Relaxed structures from a DFT study of C on Si's site near the interface of SiO2 on the polar faces of 4H-SiC

They can include metastable forms and reference structures, such as a clean host or a free molecule. Learned potentials proposed many of the starting structures, and made any amorphous part.

A periodic cell (C92H8O63Si119), relaxed in r2SCAN:
282
Lattice="11.0972 0 0 -0.4268 11.089 0 -0.8096 0.6209 25.9901" pbc="T T T"
C 4.059 4.632 0.502
C 4.93 1.632 0.646
C 3.165 7.62 0.616
C 7.96 1.037 0.732
C 0.97 5.297 0.723
C 6.155 6.859 0.693
C 8.274 9.024 0.696
C 10.849 0.108 0.757
C 1.885 2.379 0.756
C 10.013 3.048 0.781
C 7.032 3.886 0.772
C 9.182 6.063 0.809
C 0.181 8.285 0.797
C 5.301 9.813 0.778
C 2.316 10.557 0.753
Si 3.624 2.896 1.232
Si 2.752 5.85 1.166
Si 6.595 2.172 1.344
Si 5.737 5.126 1.289
Si 7.852 7.317 1.345
Si 4.874 8.081 1.324
Si 1.894 8.815 1.336
Si 7.032 10.317 1.265
Si 1.458 0.658 1.375
Si 0.604 3.576 1.38
Si 8.737 4.314 1.385
Si -0.226 6.582 1.431
Si 9.982 9.496 1.371
Si 4.032 11.04 1.358
Si 9.632 1.361 1.491
C 2.751 5.84 3.123
C 6.595 2.149 3.232
C 3.62 2.896 3.161
C 5.729 5.108 3.191
C 7.876 7.316 3.229
C 4.877 8.069 3.21
C 1.906 8.802 3.226
C 7.035 10.309 3.187
C 4.035 11.034 3.237
C 1.469 0.666 3.256
C 9.603 1.386 3.327
C 0.619 3.607 3.26
C 8.737 4.353 3.259
C -0.221 6.569 3.285
C 10.001 9.518 3.254
Si 5.311 3.384 3.84
Si 2.341 4.124 3.821
Si 4.449 6.338 3.82
Si 1.498 7.07 3.849
Si 6.592 8.568 3.83
Si 6.172 0.427 3.857
Si 3.185 1.177 3.854
Si 0.211 1.893 3.919
Si 8.3 2.63 3.888
Si 10.446 4.842 3.89
Si 7.439 5.591 3.851
Si 9.583 7.802 3.884
Si 3.607 9.304 3.86
Si 0.621 10.024 3.876
Si 8.728 10.749 3.894
C 5.316 3.377 5.743
C 2.345 4.125 5.736
C 7.444 5.593 5.744
C 4.456 6.34 5.726
C 1.496 7.072 5.747
C 6.593 8.564 5.731
C 6.173 0.416 5.75
C 3.186 1.172 5.757
C 0.203 1.897 5.796
C 8.3 2.631 5.771
C 10.445 4.848 5.771
C 9.588 7.806 5.768
C 3.61 9.302 5.755
C 0.627 10.028 5.772
C 8.728 10.754 5.777
Si 1.485 0.668 6.404
Si 9.581 1.395 6.391
Si 6.589 2.135 6.38
Si 3.615 2.892 6.388
Si 0.641 3.628 6.386
Si 8.73 4.361 6.377
Si 5.732 5.107 6.361
Si 2.766 5.844 6.385
Si -0.214 6.578 6.375
Si 7.868 7.326 6.359
Si 4.888 8.065 6.366
Si 1.912 8.797 6.391
Si 10.016 9.531 6.397
Si 7.019 10.277 6.391
Si 4.039 11.026 6.388
C 5.731 5.108 8.245
C 7.867 7.333 8.234
C 1.484 0.673 8.295
C 9.579 1.394 8.267
C 6.587 2.126 8.267
C 3.618 2.887 8.29
C 0.646 3.631 8.268
C 8.734 4.361 8.257
C 2.765 5.845 8.287
C -0.209 6.584 8.255
C 4.893 8.064 8.26
C 1.916 8.798 8.284
C 10.021 9.538 8.28
C 7.02 10.28 8.281
C 4.039 11.023 8.284
Si 6.997 3.857 8.849
Si 9.164 6.12 8.838
Si 7.877 0.913 8.926
Si 4.887 1.653 8.945
Si 1.914 2.404 8.932
Si 10.04 3.111 8.865
Si 4.038 4.61 8.925
Si 1.059 5.35 8.922
Si 6.169 6.83 8.883
Si 3.201 7.569 8.926
Si 0.207 8.304 8.908
Si 8.305 9.048 8.895
Si 5.313 9.784 8.915
Si 2.338 10.525 8.92
Si -0.658 11.269 8.913
C 10.048 3.103 10.731
C 6.989 3.843 10.703
C 9.159 6.133 10.693
C 7.88 0.908 10.849
C 1.911 2.415 10.84
C 4.044 4.613 10.835
C 1.059 5.352 10.836
C 6.172 6.825 10.773
C 3.217 7.575 10.841
C 0.209 8.301 10.8
C 8.31 9.05 10.781
C 5.315 9.785 10.812
C 2.335 10.529 10.809
C -0.661 11.281 10.806
C 4.885 1.651 10.876
Si 8.73 4.366 11.124
Si 1.48 0.68 11.419
Si 5.778 5.092 11.402
Si -0.256 6.571 11.409
Si 7.867 7.324 11.387
Si 1.917 8.803 11.433
Si 10.026 9.548 11.401
Si 7.021 10.248 11.441
Si 9.587 1.426 11.467
Si 6.61 2.154 11.471
Si 3.607 2.905 11.511
Si 0.607 3.629 11.472
Si 2.778 5.855 11.475
Si 4.941 8.067 11.476
Si 4.032 10.997 11.484
C 8.725 4.38 12.851
C 1.485 0.682 13.277
C 5.823 5.07 13.286
C -0.307 6.555 13.309
C 7.793 7.409 13.292
C 1.93 8.8 13.309
C 10.042 9.566 13.274
C 7 10.103 13.335
C 9.567 1.444 13.445
C 6.631 2.139 13.411
C 0.565 3.637 13.427
C 2.813 5.894 13.385
C 5.124 8.101 13.433
C 4.03 10.98 13.407
C 3.59 2.925 13.474
Si 7.613 5.494 13.827
Si 9.557 7.841 13.837
Si 8.347 2.898 13.904
Si 10.19 4.814 13.875
Si 1.423 7.092 13.912
C 6.698 8.533 13.851
Si 0.649 10.046 13.899
Si 8.71 10.74 13.926
Si 6.183 0.354 13.987
Si 3.173 1.15 13.972
Si 0.223 1.872 14.006
Si 5.356 3.397 13.986
Si 4.626 6.337 13.953
Si 2.262 4.211 14.058
Si 3.641 9.213 14.054
C 8.712 4.435 15.174
O 6.853 8.537 15.293
H 1.241 7.167 15.357
O 9.447 7.924 15.466
O 0.684 10.212 15.547
O 2.964 1.033 15.604
O 5.511 3.618 15.619
O 4.815 6.166 15.583
O 8.646 10.478 15.554
O 5.624 11.455 15.603
O 0.426 1.656 15.667
O 1.994 4.48 15.675
O 3.359 8.928 15.665
Si 8.308 8.948 16.016
Si 1.538 0.55 16.231
H 8.696 4.472 16.26
Si 5.188 4.91 16.545
H 10.387 1.727 17.111
Si 2.393 5.131 17.113
O 2.419 6.747 17.102
Si 3.078 8.235 17.121
Si 6.197 0.688 17.165
O 7.423 1.728 17.323
O 3.875 4.572 17.427
O 8.445 8.849 17.594
O 6.27 5.273 17.686
O 1.657 0.43 17.831
O 4.86 1.409 17.75
O 4.526 8.124 17.818
O 6.03 10.35 17.908
O 9.991 1.493 17.962
O 2.105 9.121 18.069
O 1.494 4.573 18.339
Si 8.578 2.117 18.386
O 8.696 3.74 18.512
O 8.886 6.446 18.69
Si 5.525 9.021 18.701
Si 8.287 7.939 18.913
Si 1.472 10.335 18.939
Si 4.541 2.183 19.143
O 6.693 8.009 19.18
O 2.983 2.584 19.277
Si 5.867 5.005 19.276
O 5.484 3.444 19.399
Si 8.675 5.04 19.483
O 0.043 10.023 19.611
Si 1.876 3.686 19.657
O 8.128 1.428 19.78
H 4.81 5.884 19.764
O 4.767 9.52 20.019
O 0.521 2.976 20.195
O 7.212 5.179 20.164
O 9.034 8.604 20.165
O 2.46 10.683 20.196
O 4.952 1.141 20.3
O 9.794 4.846 20.627
Si 4.014 10.759 20.701
Si 10.067 9.681 20.767
O 2.429 4.628 20.887
Si 8.651 1.147 21.276
Si -0.527 3.583 21.288
O 9.23 10.962 21.297
O 9.512 2.454 21.72
O 1.046 6.682 21.742
O -0.263 8.995 22.02
O 7.336 0.917 22.215
Si 1.641 5.233 22.176
O 4.49 10.671 22.248
O 0.395 4.206 22.492
Si 0.185 7.63 22.734
Si 5.61 11.519 23.077
O 9.961 6.788 23.194
O 2.517 5.505 23.512
O 5.222 1.574 23.843
O 1.135 7.932 24.018
O 8.832 4.458 24.098
O 4.102 3.7 24.221
O 9.769 2.032 24.314
O 5.073 5.987 24.306
O 3.931 8.178 24.261
O 6.675 8.242 24.274
O 2.388 10.118 24.332
O 8.703 10.377 24.328
O 6.152 10.645 24.311
O -0.003 11.231 24.328
O 2.617 1.583 24.365
Si 9.59 5.875 24.468
Si 3.671 5.175 24.605
Si 4.07 2.205 24.753
Si 5.317 7.51 24.814
Si 2.434 8.559 24.753
Si 7.313 9.667 24.834
Si 1.496 11.318 24.901
Si 9.631 11.624 24.883
Si 8.8 3.12 25.043
O 7.449 2.136 25.323
O -0.092 5.667 25.281
O 8.549 6.764 25.35
H 0.994 3.012 25.651
H 6.255 4.495 25.667
H -0.648 8.858 25.691
H 4.458 10.446 25.676

A periodic cell (C92H8O63Si119, charge +1, net moment 1 μB), relaxed in r2SCAN:
282
Lattice="11.0972 0 0 -0.4268 11.089 0 -0.8096 0.6209 25.9901" pbc="T T T"
C 4.062 4.635 0.5
C 4.933 1.635 0.642
C 3.171 7.625 0.618
C 7.961 1.041 0.73
C 0.973 5.301 0.72
C 6.159 6.863 0.693
C 8.277 9.027 0.696
C 10.851 0.112 0.756
C 1.887 2.383 0.753
C 10.014 3.051 0.778
C 7.034 3.89 0.772
C 9.184 6.066 0.807
C 0.184 8.289 0.796
C 5.304 9.816 0.777
C 2.318 10.56 0.75
Si 3.627 2.899 1.226
Si 2.755 5.853 1.161
Si 6.597 2.175 1.34
Si 5.739 5.13 1.286
Si 7.855 7.321 1.343
Si 4.878 8.085 1.323
Si 1.897 8.818 1.332
Si 7.034 10.321 1.26
Si 1.46 0.662 1.369
Si 0.606 3.579 1.374
Si 8.739 4.317 1.382
Si -0.224 6.585 1.426
Si 9.984 9.5 1.367
Si 4.034 11.043 1.353
Si 9.634 1.365 1.486
C 2.752 5.843 3.121
C 6.596 2.152 3.231
C 3.621 2.899 3.159
C 5.73 5.111 3.191
C 7.877 7.319 3.229
C 4.879 8.072 3.211
C 1.906 8.805 3.225
C 7.035 10.312 3.186
C 4.036 11.037 3.236
C 1.469 0.67 3.253
C 9.603 1.389 3.325
C 0.619 3.61 3.257
C 8.737 4.356 3.258
C -0.22 6.572 3.283
C 10.001 9.522 3.252
Si 3.186 1.179 3.847
Si 5.311 3.387 3.836
Si 2.341 4.125 3.813
Si 7.439 5.594 3.846
Si 4.45 6.341 3.814
Si 1.498 7.072 3.841
Si 6.593 8.572 3.826
Si 6.172 0.43 3.852
Si 0.211 1.896 3.913
Si 8.3 2.634 3.884
Si 10.446 4.844 3.884
Si 9.583 7.805 3.878
Si 3.608 9.307 3.854
Si 0.621 10.028 3.868
Si 8.727 10.753 3.888
C 5.315 3.381 5.744
C 2.343 4.124 5.731
C 7.444 5.596 5.744
C 4.456 6.342 5.726
C 1.494 7.074 5.744
C 6.592 8.567 5.731
C 6.172 0.42 5.751
C 3.186 1.174 5.756
C 0.201 1.898 5.794
C 8.298 2.634 5.772
C 10.443 4.851 5.77
C 9.587 7.81 5.766
C 3.61 9.305 5.754
C 0.624 10.033 5.766
C 8.726 10.758 5.775
Si 1.484 0.671 6.395
Si 9.579 1.399 6.384
Si 6.588 2.138 6.376
Si 3.615 2.894 6.381
Si 0.639 3.629 6.377
Si 8.728 4.364 6.372
Si 5.732 5.111 6.356
Si 2.763 5.842 6.371
Si -0.216 6.58 6.365
Si 7.867 7.329 6.352
Si 4.887 8.067 6.36
Si 1.909 8.801 6.376
Si 10.015 9.536 6.385
Si 7.017 10.28 6.383
Si 4.039 11.028 6.381
C 5.731 5.112 8.249
C 7.864 7.338 8.235
C 1.484 0.676 8.293
C 9.576 1.398 8.269
C 6.586 2.127 8.271
C 3.617 2.889 8.29
C 0.642 3.63 8.264
C 8.73 4.365 8.261
C 2.759 5.84 8.275
C -0.215 6.586 8.251
C 4.887 8.065 8.264
C 1.908 8.804 8.271
C 10.018 9.545 8.275
C 7.017 10.282 8.282
C 4.039 11.024 8.287
Si 6.995 3.858 8.848
Si 9.159 6.123 8.832
Si 7.875 0.913 8.922
Si 4.886 1.654 8.941
Si 1.913 2.408 8.923
Si 10.036 3.116 8.859
Si 4.037 4.612 8.917
Si 1.052 5.35 8.906
Si 6.168 6.833 8.88
Si 3.182 7.566 8.895
Si 0.201 8.308 8.89
Si 8.305 9.053 8.879
Si 5.312 9.786 8.911
Si 2.336 10.527 8.911
Si -0.658 11.276 8.902
C 10.039 3.112 10.734
C 6.987 3.843 10.71
C 9.149 6.142 10.699
C 1.911 2.422 10.837
C 4.043 4.617 10.835
C 1.046 5.349 10.823
C 6.17 6.835 10.79
C 3.173 7.564 10.797
C 0.197 8.306 10.789
C 8.319 9.057 10.773
C 5.316 9.78 10.827
C 2.336 10.529 10.808
C -0.657 11.291 10.803
C 7.879 0.901 10.861
C 4.884 1.65 10.882
Si 8.722 4.374 11.129
Si 1.486 0.688 11.411
Si 5.778 5.096 11.402
Si -0.258 6.573 11.388
Si 7.871 7.349 11.376
Si 4.881 8.054 11.428
Si 1.9 8.805 11.413
Si 10.032 9.561 11.38
Si 7.035 10.235 11.432
Si 9.59 1.434 11.453
Si 6.608 2.151 11.471
Si 3.607 2.908 11.508
Si 0.602 3.63 11.462
Si 2.76 5.846 11.453
Si 4.032 10.996 11.483
C 8.715 4.403 12.862
C 1.501 0.697 13.273
C 5.83 5.082 13.293
C -0.296 6.546 13.297
C 7.84 7.469 13.325
C 4.708 7.99 13.293
C 1.868 8.803 13.294
C 10.054 9.592 13.263
C 9.585 1.476 13.44
C 6.64 2.127 13.423
C 0.558 3.639 13.423
C 2.768 5.854 13.365
C 7.077 10.074 13.367
C 4.043 10.966 13.416
C 3.597 2.928 13.478
Si 8.348 2.909 13.912
Si 10.194 4.812 13.878
Si 7.618 5.493 13.875
Si 4.551 6.28 13.943
Si 1.426 7.082 13.908
Si 9.67 7.869 13.857
Si 0.65 10.074 13.892
Si 8.8 10.804 13.947
Si 6.189 0.349 14.022
Si 3.189 1.156 13.979
Si 0.244 1.889 14.009
Si 5.363 3.396 13.994
C 7.198 8.676 13.952
Si 3.54 9.22 14.05
Si 2.245 4.195 14.063
C 8.725 4.44 15.193
O 7.121 8.622 15.296
H 1.248 7.15 15.353
O 9.611 7.974 15.49
O 0.679 10.228 15.539
O 2.978 1.028 15.608
O 5.523 3.628 15.621
O 4.806 6.174 15.568
O 8.792 10.559 15.582
O 5.653 11.439 15.625
O 0.449 1.674 15.666
O 1.987 4.484 15.675
O 3.325 8.94 15.662
Si 8.568 9.044 16.117
Si 1.549 0.557 16.241
H 8.713 4.469 16.279
Si 5.188 4.922 16.545
H 10.424 1.783 17.139
Si 2.391 5.133 17.118
O 2.431 6.751 17.1
Si 3.078 8.243 17.127
Si 6.228 0.705 17.188
O 7.451 1.749 17.319
O 3.876 4.574 17.418
O 6.274 5.295 17.673
O 8.633 8.917 17.679
O 4.883 1.411 17.759
O 4.548 8.162 17.785
O 1.233 11.512 17.837
O 6.094 10.362 17.905
O 10.01 1.504 17.966
O 2.102 9.116 18.078
O 1.496 4.574 18.34
Si 8.6 2.136 18.395
O 8.718 3.759 18.504
O 8.931 6.465 18.692
Si 5.554 9.038 18.683
Si 8.349 7.954 18.959
Si 1.475 10.33 18.956
O 6.743 8.027 19.106
Si 4.556 2.194 19.152
O 2.999 2.597 19.273
Si 5.886 5.018 19.271
O 5.507 3.456 19.386
Si 8.705 5.054 19.485
O 0.046 10.014 19.625
Si 1.886 3.693 19.665
O 8.142 1.441 19.781
H 4.828 5.897 19.757
O 4.798 9.531 20
O 7.235 5.204 20.148
O 0.534 2.978 20.201
O 9.042 8.593 20.248
O 2.48 10.678 20.196
O 4.963 1.148 20.304
O 9.817 4.855 20.628
Si 4.035 10.759 20.701
Si 10.086 9.691 20.808
O 2.439 4.643 20.883
Si 8.66 1.16 21.284
Si -0.51 3.59 21.297
O 9.245 10.98 21.303
O 9.517 2.471 21.721
O 1.052 6.694 21.745
O -0.231 9.019 22.054
O 7.344 0.924 22.214
Si 1.653 5.247 22.178
O 4.513 10.661 22.242
O 0.412 4.213 22.496
Si 0.196 7.635 22.75
Si 5.62 11.522 23.08
O 9.966 6.796 23.195
O 2.531 5.517 23.509
O 5.22 1.575 23.833
O 1.144 7.922 24.036
O 8.834 4.462 24.093
O 4.106 3.703 24.218
O 9.766 2.034 24.31
O 5.083 5.99 24.307
O 3.938 8.183 24.262
O 6.681 8.247 24.272
O 2.39 10.118 24.328
O 8.71 10.377 24.326
O 6.16 10.654 24.316
O 0 11.237 24.325
O 2.62 1.586 24.361
Si 9.591 5.88 24.466
Si 3.681 5.179 24.604
Si 4.072 2.208 24.748
Si 5.324 7.514 24.814
Si 2.443 8.562 24.758
Si 7.32 9.669 24.833
Si 1.499 11.32 24.897
Si 9.633 11.627 24.88
Si 8.799 3.124 25.039
O 7.447 2.142 25.321
O -0.091 5.667 25.28
O 8.55 6.767 25.349
H 0.996 3.016 25.647
H 6.256 4.499 25.667
H -0.646 8.862 25.69
H 4.46 10.447 25.674

A periodic cell (C92H8O63Si119, charge +1, net moment 1 μB), relaxed in r2SCAN:
282
Lattice="11.0972 0 0 -0.4268 11.089 0 -0.8096 0.6209 25.9901" pbc="T T T"
C 4.059 4.637 0.5
C 4.931 1.637 0.643
C 3.168 7.626 0.612
C 7.963 1.043 0.725
C 0.969 5.3 0.714
C 6.159 6.864 0.69
C 8.278 9.029 0.693
C 10.852 0.113 0.755
C 1.886 2.385 0.753
C 10.014 3.051 0.777
C 7.033 3.89 0.769
C 9.187 6.065 0.799
C 0.185 8.291 0.794
C 5.303 9.818 0.775
C 2.318 10.563 0.75
Si 3.625 2.903 1.229
Si 2.754 5.859 1.163
Si 6.593 2.177 1.34
Si 5.736 5.133 1.285
Si 7.851 7.328 1.343
Si 4.875 8.088 1.32
Si 1.898 8.823 1.333
Si 7.032 10.324 1.26
Si 1.459 0.664 1.371
Si 0.603 3.579 1.378
Si 8.737 4.317 1.382
Si -0.224 6.593 1.43
Si 9.982 9.503 1.369
Si 4.032 11.046 1.354
Si 9.634 1.366 1.488
C 2.752 5.845 3.12
C 6.598 2.152 3.229
C 3.622 2.901 3.159
C 5.731 5.112 3.188
C 7.88 7.319 3.226
C 4.88 8.073 3.208
C 1.909 8.807 3.224
C 7.038 10.314 3.183
C 4.037 11.038 3.235
C 1.471 0.671 3.255
C 9.605 1.39 3.325
C 0.621 3.611 3.258
C 8.739 4.358 3.256
C -0.218 6.573 3.282
C 10.004 9.523 3.252
Si 5.311 3.389 3.838
Si 2.343 4.129 3.819
Si 7.44 5.596 3.85
Si 4.451 6.343 3.818
Si 1.501 7.077 3.849
Si 6.593 8.574 3.828
Si 6.173 0.432 3.856
Si 3.187 1.182 3.852
Si 0.213 1.899 3.919
Si 8.301 2.635 3.887
Si 10.447 4.846 3.889
Si 9.584 7.809 3.884
Si 3.609 9.31 3.859
Si 0.623 10.03 3.875
Si 8.729 10.755 3.893
C 6.176 0.42 5.749
C 5.319 3.381 5.741
C 2.348 4.128 5.735
C 7.447 5.597 5.742
C 4.459 6.344 5.724
C 1.499 7.076 5.746
C 6.596 8.567 5.728
C 3.189 1.176 5.756
C 0.206 1.901 5.795
C 8.303 2.635 5.77
C 10.448 4.853 5.77
C 9.592 7.81 5.767
C 3.614 9.306 5.754
C 0.63 10.033 5.771
C 8.732 10.758 5.776
Si 1.489 0.671 6.405
Si 9.585 1.399 6.392
Si 6.593 2.138 6.381
Si 3.619 2.894 6.389
Si 0.645 3.631 6.388
Si 8.734 4.364 6.377
Si 5.736 5.11 6.361
Si 2.769 5.846 6.386
Si -0.209 6.581 6.376
Si 7.872 7.328 6.36
Si 4.891 8.068 6.367
Si 1.917 8.8 6.392
Si 10.021 9.535 6.398
Si 7.023 10.28 6.392
Si 4.043 11.029 6.389
C 5.733 5.113 8.244
C 7.87 7.338 8.233
C 1.487 0.678 8.295
C 9.582 1.398 8.267
C 6.589 2.129 8.267
C 3.62 2.892 8.29
C 0.649 3.636 8.269
C 8.736 4.365 8.257
C 2.767 5.85 8.287
C -0.206 6.588 8.255
C 4.895 8.068 8.259
C 1.919 8.802 8.284
C 10.024 9.543 8.28
C 7.022 10.284 8.281
C 4.042 11.028 8.285
Si 9.168 6.123 8.84
Si 7.881 0.915 8.93
Si 4.891 1.656 8.949
Si 1.918 2.407 8.936
Si 10.044 3.114 8.869
Si 7 3.859 8.851
Si 4.042 4.613 8.929
Si 1.063 5.354 8.927
Si 6.173 6.833 8.886
Si 3.205 7.572 8.93
Si 0.211 8.307 8.911
Si 8.309 9.051 8.898
Si 5.317 9.787 8.918
Si 2.342 10.528 8.923
Si -0.654 11.273 8.917
C 10.051 3.106 10.733
C 6.991 3.848 10.704
C 9.161 6.138 10.693
C 7.882 0.913 10.85
C 1.914 2.421 10.841
C 4.046 4.618 10.836
C 1.062 5.357 10.838
C 6.174 6.83 10.774
C 3.22 7.58 10.842
C 0.211 8.306 10.801
C 8.313 9.054 10.782
C 5.317 9.789 10.812
C 2.338 10.534 10.81
C -0.659 11.286 10.807
C 4.887 1.656 10.877
Si 8.73 4.374 11.129
Si 1.481 0.686 11.425
Si 5.779 5.099 11.408
Si -0.255 6.577 11.415
Si 7.868 7.33 11.393
Si 1.918 8.81 11.439
Si 10.026 9.554 11.407
Si 7.022 10.254 11.447
Si 9.588 1.432 11.475
Si 6.611 2.16 11.479
Si 3.608 2.912 11.519
Si 0.608 3.636 11.48
Si 2.78 5.862 11.483
Si 4.942 8.074 11.484
Si 4.033 11.003 11.491
C 8.73 4.382 12.854
C 1.488 0.687 13.278
C 5.828 5.074 13.288
C -0.304 6.559 13.312
C 7.797 7.411 13.293
C 1.932 8.804 13.311
C 10.044 9.569 13.277
C 7.003 10.107 13.337
C 9.57 1.448 13.448
C 6.634 2.144 13.415
C 0.568 3.642 13.429
C 2.817 5.899 13.388
C 5.127 8.106 13.434
C 4.034 10.983 13.409
C 3.594 2.93 13.477
Si 7.617 5.499 13.834
Si 9.558 7.846 13.843
Si 8.35 2.904 13.912
Si 10.192 4.819 13.883
Si 1.425 7.098 13.92
C 6.699 8.54 13.857
Si 0.651 10.052 13.906
Si 8.712 10.744 13.933
Si 6.185 0.36 13.996
Si 3.175 1.155 13.979
Si 0.226 1.877 14.014
Si 5.359 3.404 13.995
Si 4.629 6.342 13.961
Si 2.263 4.218 14.067
Si 3.642 9.217 14.063
C 8.714 4.44 15.179
O 6.854 8.542 15.293
H 1.241 7.172 15.364
O 9.445 7.928 15.469
O 2.966 1.038 15.607
O 5.517 3.627 15.623
O 4.821 6.172 15.586
O 0.685 10.219 15.55
O 8.648 10.481 15.558
O 5.625 11.456 15.607
O 0.431 1.663 15.67
O 1.991 4.488 15.678
O 3.359 8.93 15.667
Si 8.308 8.953 16.025
Si 1.541 0.556 16.24
H 8.697 4.477 16.265
Si 5.191 4.917 16.555
H 10.392 1.736 17.126
Si 2.391 5.137 17.121
O 2.417 6.753 17.103
Si 3.08 8.239 17.13
Si 6.201 0.691 17.173
O 7.429 1.73 17.32
O 3.873 4.577 17.426
O 8.442 8.854 17.6
O 6.271 5.282 17.693
O 1.658 0.438 17.837
O 4.863 1.415 17.752
O 4.53 8.126 17.817
O 6.031 10.352 17.913
O 9.992 1.496 17.972
O 2.108 9.131 18.07
O 1.493 4.576 18.343
Si 8.579 2.124 18.388
O 8.696 3.747 18.508
O 8.887 6.452 18.69
Si 5.525 9.023 18.706
Si 8.287 7.941 18.921
Si 1.471 10.34 18.945
Si 4.545 2.188 19.147
O 6.693 8.012 19.187
O 2.987 2.59 19.278
Si 5.872 5.01 19.286
O 5.491 3.448 19.4
Si 8.679 5.045 19.483
O 0.041 10.027 19.609
Si 1.878 3.688 19.661
O 8.122 1.438 19.783
H 4.812 5.885 19.774
O 4.76 9.52 20.02
O 0.527 2.976 20.203
O 7.219 5.183 20.17
O 9.034 8.608 20.171
O 2.457 10.689 20.203
O 4.955 1.143 20.302
O 9.801 4.85 20.623
Si 4.012 10.762 20.702
Si 10.066 9.69 20.766
O 2.431 4.633 20.889
Si 8.651 1.155 21.276
Si -0.524 3.587 21.288
O 9.229 10.97 21.297
O 9.511 2.462 21.725
O 1.049 6.692 21.741
O -0.262 9.008 22.023
O 7.34 0.923 22.221
Si 1.64 5.241 22.173
O 4.49 10.674 22.25
O 0.393 4.217 22.495
Si 0.187 7.641 22.727
Si 5.611 11.522 23.073
O 9.962 6.797 23.19
O 2.514 5.515 23.513
O 5.226 1.575 23.848
O 1.132 7.94 24.019
O 8.829 4.465 24.099
O 4.103 3.705 24.22
O 9.772 2.037 24.314
O 5.077 5.99 24.307
O 3.934 8.182 24.259
O 6.684 8.241 24.276
O 2.396 10.124 24.333
O 8.707 10.379 24.327
O 6.151 10.648 24.312
O 0 11.232 24.327
O 2.616 1.592 24.364
Si 9.591 5.881 24.455
Si 3.672 5.181 24.596
Si 4.071 2.21 24.746
Si 2.437 8.564 24.744
Si 5.32 7.514 24.807
Si 7.315 9.671 24.826
Si 1.5 11.323 24.894
Si 9.634 11.627 24.875
Si 8.801 3.124 25.037
O 7.45 2.139 25.323
O -0.094 5.681 25.282
O 8.559 6.771 25.352
H 0.995 3.018 25.648
H 6.255 4.498 25.664
H -0.644 8.863 25.688
H 4.461 10.451 25.672
